Relaxed structures: amorphous Hf15Ti9Te76 oxide

A learned potential made each cell by melting and quenching, and DFT then relaxed it at 0 K.

A cell of the glass, with its volume free (Hf5O66Te25Ti3), relaxed in r2SCAN+rVV10:
99
Lattice="11.3661 0 0 0 11.3661 0 0 0 11.3661" pbc="T T T"
O 6.011 3.219 0.091
O 2.003 10.032 0.053
O 6.626 0.705 0.168
O 2.704 5.807 0.171
O 3.979 1.338 0.47
O 9.565 1.829 0.478
Hf 2.463 7.858 0.462
O 9.01 4.573 0.641
Te 4.76 5.366 0.635
O 6.657 5.966 0.797
Te 8.471 0.317 0.869
Te 10.511 3.582 1.185
O 7.157 9.008 1.241
Te 2.484 2.224 1.324
O 4.385 7.194 1.281
Ti 3.52 10.777 1.301
O 0.652 7.878 1.462
Hf 5.773 1.933 1.714
O 8.944 7.064 1.992
O 3.307 9.172 2.139
O 2.261 0.558 2.232
O 0.035 5.216 2.178
Hf 7.985 5.238 2.329
O 7.633 1.123 2.355
O 9.574 10.558 2.371
O 4.022 2.83 2.475
O 4.994 0.078 2.552
O 6.357 3.973 2.737
O 9.423 3.5 2.851
Te 7.86 8.332 2.906
Te 0.199 6.91 3.032
O 6.557 6.97 3.176
Hf 4.537 7.83 3.259
O 2.059 6.709 3.402
O 0.4 2.354 3.65
O 5.869 9.284 3.738
Te 10.315 10.997 4.046
O 5.879 1.898 4.12
O 4.349 5.974 4.072
O 0.062 9.518 4.07
O 8.611 5.56 4.253
Te 5.714 11.169 4.326
Te 5.314 3.704 4.357
Te 10.53 3.456 4.609
O 2.204 4.25 4.815
O 3.483 8.531 4.876
Te 2.271 10.046 4.919
O 8.721 10.198 4.964
O 4.053 11.138 5.242
O 9.332 2.121 5.279
Te 2.109 2.248 5.292
Te 2.86 5.938 5.331
O 6.842 4.111 5.471
O 0.386 6.546 5.599
Te 7.792 5.737 6.043
O 1.592 0.384 6.164
O 0.48 2.612 6.195
O 4.382 5.166 6.449
O 1.489 9.144 6.428
O 9.89 8.279 6.452
O 3.35 2.651 6.838
O 9.272 4.846 6.799
O 10.484 10.899 6.784
Te 8.868 9.996 6.874
O 7.817 0.389 7.017
Te 0.244 7.71 6.997
Te 8.377 2.181 7.166
Ti 0.302 0.926 7.612
O 6.788 5.382 7.832
O 10.053 1.885 8.023
O 5.261 7.524 8.032
O 0.561 4.902 8.065
Ti 4.952 5.598 8.105
O 3.024 6.239 8.407
Te 3.654 8.442 8.412
O 1.454 1.996 8.494
O 4.567 10.15 8.574
Te 3.335 2.225 8.726
O 5.222 3.478 8.658
Te 10.264 4.665 8.868
O 10.105 6.584 8.98
O 0.576 11.031 9.044
O 7.569 2.116 9.168
Hf 1.82 5.377 9.738
O 2.891 3.66 9.848
Te 6.781 3.746 9.786
Te 5.662 11.141 9.923
O 7.018 9.818 9.97
O 5.123 5.625 10.162
O 3.657 8.176 10.248
O 1.036 7.279 10.284
O 10.488 9.197 10.31
O 8.298 7.496 10.366
O 11.323 4.602 10.543
Te 10.425 7.427 10.794
Te 0.446 11.047 10.92
Te 6.67 8.025 10.952
O 1.388 1.342 11.158
O 4.729 10.298 11.348

A cell of the glass, with its volume free (Hf5O66Te25Ti3), relaxed in r2SCAN+rVV10:
99
Lattice="11.4036 0 0 0 11.4036 0 0 0 11.4036" pbc="T T T"
O 8.253 9.791 0.34
Ti 10.245 9.872 0.276
O 0.626 9.213 0.636
O 1.713 4.071 0.922
O 10.502 0.17 1.03
Te 0.625 7.355 1.012
O 4.502 10.204 1.048
O 8.104 6.984 1.2
O 3.777 2.022 1.428
Te 11.317 1.889 1.504
O 9.667 2.692 1.784
O 2.067 0.005 1.883
Te 3.337 3.808 1.857
O 2.463 7.629 1.872
Te 7.641 9.058 2.001
Te 8.142 1.14 2.308
O 9.572 9.116 2.355
Te 3.824 0.107 2.565
O 6.522 2.214 2.586
Te 8.598 5.878 2.674
O 7.387 10.805 2.897
O 6.963 5.106 3.016
O 0.132 1.284 3.25
O 2.343 3.414 3.367
O 0.73 8.822 3.686
O 3.056 9.918 3.651
O 8.253 7.431 3.8
Te 2.428 7.905 3.751
Hf 1.157 11.066 3.833
O 4.751 3.955 3.94
O 1.681 6.097 3.93
O 8.649 1.508 4.062
O 10.805 3.995 4.069
O 2.812 0.928 4.253
Te 6.424 3.129 4.325
Hf 10.05 8.492 4.314
O 10.548 6.6 4.453
O 10.591 10.623 4.507
Hf 3.311 2.761 5.029
Ti 0.381 5.405 5.047
O 5.27 1.769 5.101
Te 5.499 6.68 5.175
O 5.964 8.523 5.246
Te 9.767 3.07 5.343
O 8.625 9.653 5.609
O 1.666 3.863 5.787
O 11.03 1.789 5.927
O 1.218 10.865 5.926
O 6.92 5.807 5.978
O 10.815 8.741 6.347
Te 10.279 10.54 6.39
O 10.662 4.306 6.609
O 0.804 6.464 6.551
Te 6.792 9.744 6.638
O 4.481 3.742 6.68
O 4.406 6.701 6.739
O 2.464 1.742 6.773
O 7.269 2.725 6.869
Te 2.715 11.041 7.042
Te 8.521 6.626 7.177
Te 0.943 2.928 7.291
O 2.576 9.104 7.386
Te 5.663 2.228 7.537
O 7.396 8.167 7.559
O 5.247 9.425 7.889
O 8.087 10.85 8.035
Hf 3.971 5.095 8.185
O 2.269 4.048 8.332
Te 0.701 7.099 8.302
Ti 3.927 8.204 8.263
O 2.601 6.71 8.495
O 7.82 5.644 8.576
O 9.703 7.34 8.631
O 1.578 11.356 8.566
O 5.543 3.793 8.89
O 9.576 1.689 8.983
O 0.219 5.418 9.03
O 5.014 6.7 9.213
O 6.53 1.634 9.413
Te 9.552 3.831 9.6
Te 8.531 0.306 9.666
O 3.661 8.909 10.004
O 10.087 10.507 9.965
O 3.916 0.217 10.079
O 2.116 2.288 10.17
Hf 1.541 4.413 10.323
O 3.608 4.847 10.307
Te 2.094 0.47 10.401
Te 8.681 7.054 10.36
Te 6.181 3.181 10.635
O 11.071 3.367 10.589
Te 5.13 9.914 10.713
O 8.082 3.241 10.804
O 9.48 5.415 10.841
O 1.46 6.539 10.989
O 6.271 5.227 11.118
Te 4.796 6.44 11.093
O 10.227 7.917 11.134
O 5.887 8.157 11.287

A cell of the glass, with its volume free (Hf5O66Te25Ti3), relaxed in r2SCAN+rVV10:
99
Lattice="11.4099 0 0 0 11.4099 0 0 0 11.4099" pbc="T T T"
O 1.737 2.39 0.026
O 3.878 10.603 0.051
O 6.46 6.945 0.28
O 8.742 8.401 0.341
O 6.261 0.766 0.441
O 11.172 10.029 0.545
O 4.167 6.331 0.643
Te 0.513 1.21 0.877
Te 9.257 6.587 1.197
O 10.843 7.618 1.432
O 10.774 2.578 1.482
O 8.665 10.811 1.54
Te 7.72 1.037 1.601
O 5.409 4.425 1.623
O 5.926 9.03 1.67
O 1.757 5.302 1.773
Te 3.547 4.92 1.903
O 10.463 5.105 1.996
Ti 5.152 7.321 1.968
Te 4.26 10.303 2.034
O 3.571 8.538 2.118
Hf 10.072 9.55 2.345
O 2.281 10.822 2.255
O 3.303 3.394 2.94
O 8.921 7.899 2.985
O 11.041 11.274 2.983
O 6.642 0.123 3.117
O 3.994 6.221 3.194
O 6.545 6.81 3.183
Te 10.697 3.782 3.255
O 8.913 3.024 3.378
O 0.448 8.973 3.44
Te 1.466 7.379 3.65
O 1.391 1.574 3.662
Te 1.256 11.09 3.926
Te 7.393 8.193 4.15
O 4.234 1.101 4.21
O 4.671 9.904 4.307
O 9.134 9.964 4.291
O 6.547 2.527 4.403
Te 7.781 4.043 4.629
O 9.644 5.036 4.594
Hf 2.853 2.561 4.698
Te 5.973 0.757 4.76
O 0.283 6.683 4.909
O 2.486 8.128 5.16
O 1.633 4.009 5.46
O 8.252 7.231 5.543
O 5.407 7.678 5.752
Te 4.105 8.951 5.815
O 11.266 10.848 5.906
O 8.664 0.744 6.008
O 4.277 3.139 6.057
Te 9.467 10.417 6.081
O 8.537 3.333 6.193
Hf 10.074 6.387 6.159
O 2.082 1.248 6.267
O 6.315 4.771 6.836
O 11.186 5.029 7.142
Te 1.607 4.847 7.163
O 10.65 8.047 7.223
O 10.799 2.012 7.333
Ti 8.973 2.03 7.38
Te 5.13 3.533 7.651
Te 1.126 1.421 7.835
O 6.189 1.969 7.775
O 8.8 5.852 7.774
Te 7.031 6.512 7.922
O 1.748 3.201 8.19
Te 0.512 9.032 8.227
O 10.771 10.501 8.556
O 8.599 0.467 8.678
O 8.253 2.932 8.938
O 7.633 7.921 9.297
O 6.98 5.322 9.407
O 1.321 5.562 9.353
O 4.586 5.917 9.429
O 5.902 11.113 9.428
Te 3.222 7.238 9.486
Te 4.081 10.598 9.57
O 3.568 1.349 9.71
O 4.676 8.675 9.654
Hf 6.857 1.459 9.81
O 10.582 3.722 9.788
Ti 8.724 4.459 9.899
O 11.4 8.092 9.865
O 1.76 9.868 10.002
Te 9.613 11.154 10.166
O 5.57 2.945 10.432
O 11.075 0.964 10.482
Te 0.324 4.803 10.775
O 9.997 5.909 10.828
Te 7.015 8.632 10.959
O 8.538 1.206 11.057
Hf 5.661 5.019 11.059
O 3.546 4.092 11.32
Te 3.827 2.186 11.383
O 7.813 4.243 11.362
Te 1.046 8.744 11.395

A cell of the glass, with its volume free (Hf5O68Te26Ti3), relaxed in r2SCAN+rVV10:
102
Lattice="11.5157 0 0 0 11.5157 0 0 0 11.5157" pbc="T T T"
O 4.28 1.632 0.117
Te 10.981 4.839 0.243
Te 1.313 9.402 0.377
Te 6.112 0.157 0.61
Te 8.571 9.316 0.742
Te 7.746 3.934 0.799
Ti 5.036 8.822 0.757
O 5.881 3.83 0.864
Hf 4.859 5.637 0.906
O 10.185 10.411 1.06
O 11.419 6.352 1.243
O 3.007 9.093 1.248
O 6.998 6.043 1.258
O 1.282 11.025 1.412
O 6.809 8.595 1.535
O 7.737 10.945 1.496
O 11.141 3.448 1.706
O 4.871 10.624 1.74
O 9.224 8.086 2.049
O 3.318 5.102 2.13
O 5.879 1.392 2.27
Te 4.256 2.397 2.264
O 0.458 8.906 2.26
O 2.868 1.158 2.489
O 5.027 7.2 2.458
Ti 11.156 10.769 2.582
Hf 3.005 10.664 2.798
Te 6.93 7.048 2.893
O 10.818 1.085 2.95
Hf 10.948 7.316 2.997
Te 2.521 6.509 3.127
Te 0.027 2.747 3.479
O 6.646 4.877 3.505
O 0.872 5.707 3.633
O 10.004 10.067 3.847
O 9.541 6.274 4.003
O 9.9 3.596 4.083
O 1.21 10.8 4.076
O 4.232 11.34 4.22
O 4.508 2.613 4.305
O 2.936 8.925 4.305
Te 6.152 11.046 4.418
O 5.817 9.201 4.451
O 3.491 6.279 4.712
O 0.33 8.044 4.786
Te 6.341 4.721 5.346
O 6.086 6.699 5.323
Te 9.977 5.043 5.411
Te 1.403 9.426 5.418
Te 9.506 11.175 5.382
O 11.474 1.881 5.583
O 7.21 2.768 5.558
Hf 4.543 8.006 5.582
O 7.777 10.461 5.697
Te 3.788 1.708 5.822
O 8.161 5.236 5.978
O 5.651 0.457 6.103
O 2.545 3.275 6.062
O 3.926 9.797 6.517
O 10.29 9.935 6.543
Te 2.28 5.027 6.776
O 4.957 2.636 7.044
O 9.734 3.514 6.989
O 3.355 7.239 7.115
Te 6.796 1.956 7.241
Te 7.781 7.984 7.233
O 5.888 8.398 7.336
Te 10.994 2.185 7.397
O 9.688 0.771 7.485
O 9.895 6.805 7.537
O 0.64 10.91 8.027
O 3.671 4.914 8.06
O 6.94 3.776 8.21
O 1.113 4.511 8.218
Te 4.664 10.271 8.177
O 3.255 0.061 8.319
O 7.351 6.498 8.5
O 8.321 9.279 8.457
Te 11.382 7.137 8.639
Hf 10.063 10.492 8.647
Te 8.376 4.87 8.811
Te 4.085 7.022 8.908
O 5.632 1.203 9.173
O 3.707 8.921 9.163
Te 1.582 0.341 9.353
O 10.889 8.778 9.418
O 3.056 2.78 9.487
O 9.971 2.601 9.688
O 2.401 6.571 9.661
Ti 2.414 4.547 9.803
O 8.708 11.461 10.032
Te 4.877 2.66 10.089
O 10.711 6.108 10.072
O 11.165 0.04 10.175
O 7.68 4.891 10.626
O 2.227 10.528 10.557
O 3.9 4.798 10.881
Te 9.717 1.249 10.973
O 5.773 9.864 11.041
O 1.147 4.349 11.141
O 4.678 7.314 11.328
O 7.787 2.223 11.468

A cell of the glass, with its volume free (Hf5O66Te25Ti3), relaxed in r2SCAN+rVV10:
99
Lattice="11.4518 0 0 0 11.4518 0 0 0 11.4518" pbc="T T T"
Te 4.425 9.121 0.007
O 4.36 2.274 0.13
O 1.308 2.378 0.089
O 0.361 7.046 0.184
O 4.861 6.97 0.248
O 10.155 9.052 0.432
Te 8.296 9.134 0.656
Te 6.843 3.94 0.828
Te 10.816 5.562 0.898
O 8.411 10.961 1.104
O 5.768 9.416 1.215
O 0.964 0.231 1.34
Te 5.104 0.97 1.32
O 9.358 1.719 1.597
O 2.923 8.668 1.84
O 6.308 2.569 2.007
Ti 1.715 2.04 2.052
O 7.864 4.715 2.16
O 9.896 6.549 2.216
Te 1.266 9.392 2.244
O 3.291 1.507 2.361
O 1.815 3.941 2.398
O 8.536 9 2.641
Te 9.64 0.319 2.782
O 7.822 0.21 3.52
O 7.071 7.044 3.473
O 0.707 1.722 3.645
O 2.079 10.513 3.566
Hf 8.828 5.688 3.723
O 0.707 8.169 3.765
Te 6.983 8.982 3.83
Te 2.164 5.052 3.875
Te 5.59 5.637 3.872
O 10.011 4.144 4.084
O 5.651 1.333 4.366
O 9.702 1.538 4.364
O 3.839 4.388 4.48
O 4.582 10.279 4.499
Te 7.555 1.846 4.566
Ti 1.29 0.338 4.88
O 7 4.916 4.869
Te 10.607 8.628 4.946
Ti 10.991 2.937 4.958
O 9.879 6.817 4.976
Te 3.255 9.076 5.028
O 11.317 10.796 5.034
O 1.115 4.13 5.108
O 4.878 6.899 5.059
O 3.12 1.147 5.28
O 7.855 8.974 5.423
Te 4.766 0.495 5.824
O 2.219 10.348 6.148
O 7.6 1.021 6.24
O 0.742 1.588 6.263
O 2.388 6.706 6.417
O 0.049 8.331 6.554
O 10.215 2.996 6.66
O 4.092 8.845 6.755
O 4.956 2.291 6.858
Te 3.349 3.351 7.103
Hf 4.35 6.842 7.169
Te 0.746 6.316 7.307
O 4.463 4.815 7.408
Te 10.882 1.348 7.632
O 6.241 7.216 7.625
Te 8.062 6.763 7.674
Te 7.091 2.3 8.085
Te 2.265 10.105 8.129
O 1.697 4.752 8.177
O 0.671 11.079 8.257
O 3.456 0.047 8.518
O 6.215 0.578 8.51
O 10.042 6.124 8.545
Te 7.12 9.893 8.702
O 0.354 2.303 8.95
O 1.084 7.376 8.863
O 8.315 8.237 8.872
O 3.253 2.734 8.981
O 7.655 5.426 9.006
O 8.575 1.667 9.12
O 3.83 6.994 9.125
O 5.927 2.896 9.468
Te 9.473 4.646 9.579
Hf 4.688 1.272 9.805
O 5.686 9.343 9.776
Hf 1.611 3.738 9.928
O 8.207 10.495 10.113
Te 11.229 8.285 10.216
Te 4.492 5.73 10.342
O 11.339 4.659 10.422
O 1.102 9.514 10.66
O 10.503 0.552 10.76
Te 0.885 0.498 10.899
O 2.832 5.025 10.903
Hf 8.506 1.055 11.119
O 6.449 0.897 11.243
O 9.246 5.744 11.201
O 8.237 3.155 11.303
O 4.094 11.223 11.324

A cell of the glass, with its volume free (Hf5O66Te25Ti3), relaxed in r2SCAN+rVV10:
99
Lattice="11.4356 0 0 0 11.4356 0 0 0 11.4356" pbc="T T T"
Te 7.235 2.877 0.235
Ti 2.495 5.376 0.199
Te 3.795 0.594 0.346
O 10.973 8.486 0.443
O 8.022 1.14 0.724
O 0.616 5.659 0.796
O 3.263 7.021 0.936
O 7.044 10.324 0.928
O 6.605 5.84 1.001
O 9.533 6.183 1.014
Te 10.658 3.185 1.141
Te 6.37 8.562 1.203
O 10.834 1.373 1.568
O 2.786 4.483 1.677
O 3.655 1.798 1.848
O 1.187 10.818 2.199
O 7.743 8.063 2.32
Hf 8.085 5.988 2.41
Hf 7.842 0.125 2.532
O 4.976 8.884 2.461
O 8.33 3.852 2.598
O 9.706 10.679 2.611
O 6.334 1.557 2.703
O 5.07 3.854 3.086
Te 1.404 8.719 3.23
Te 11.26 0.081 3.289
Te 4.683 1.866 3.472
Te 3.682 5.053 3.494
O 4.154 11.248 3.539
O 9.697 5.97 3.808
O 6.757 10.487 3.791
O 8.758 1.373 3.915
Te 0.008 5.339 3.917
O 10.597 3.327 4.033
O 6.891 6.013 4.052
O 0.763 7.157 4.241
Te 8.752 3.199 4.346
O 2.893 8.921 4.337
O 0.217 9.767 4.3
Te 5.032 9.77 4.254
O 2.583 3.812 4.408
O 4.516 5.627 5.357
O 0.074 4.995 5.821
Te 6.273 6.202 5.826
O 7.911 9.245 6.092
O 3.877 1.889 6.194
Te 9.689 8.668 6.21
O 6.817 4.47 6.332
Te 2.13 2.725 6.368
O 10.029 10.646 6.484
Te 8.259 0 6.571
O 9.224 6.523 6.637
Te 2.71 7.419 6.661
O 4.517 8.062 6.668
O 9.404 1.666 6.834
O 4.956 10.885 6.933
O 6.437 1.86 7.243
O 2.572 4.285 7.213
O 0.391 7.383 7.263
Te 10.791 5.847 7.421
O 2.516 9.039 7.691
Te 4.747 1.199 7.833
O 2.218 1.737 8.107
Hf 6.716 3.729 8.207
O 8.813 3.823 8.232
O 3.082 6.463 8.238
O 6.47 8.258 8.245
O 9.566 8.606 8.176
O 0.046 3.017 8.284
Hf 4.671 9.36 8.329
Te 1.42 10.753 8.431
O 8.057 11.215 8.418
O 4.699 3.223 8.514
O 5.593 5.513 8.479
Te 9.788 2.278 8.622
Ti 3.723 4.814 8.754
Te 7.991 8.553 9.27
O 3.068 10.732 9.34
O 0.504 9.508 9.648
Ti 1.454 2.543 9.72
O 5.806 10.44 9.694
O 0.541 0.554 9.766
O 8.225 6.786 9.823
O 7.312 2.053 9.885
O 2.183 4.244 9.932
O 4.169 8.261 10.073
O 6.918 4.416 10.233
Hf 7.305 0.009 10.407
O 1.616 7.001 10.394
Te 6.04 6.083 10.499
O 9.374 10.706 10.593
O 4.274 5.19 10.658
O 2.831 1.823 10.8
O 0.153 2.933 10.988
Te 2.661 8.353 11.149
Te 11.116 10.503 11.149
Te 10.83 6.7 11.185
O 5.506 1.121 11.304
O 9.116 3.373 11.412
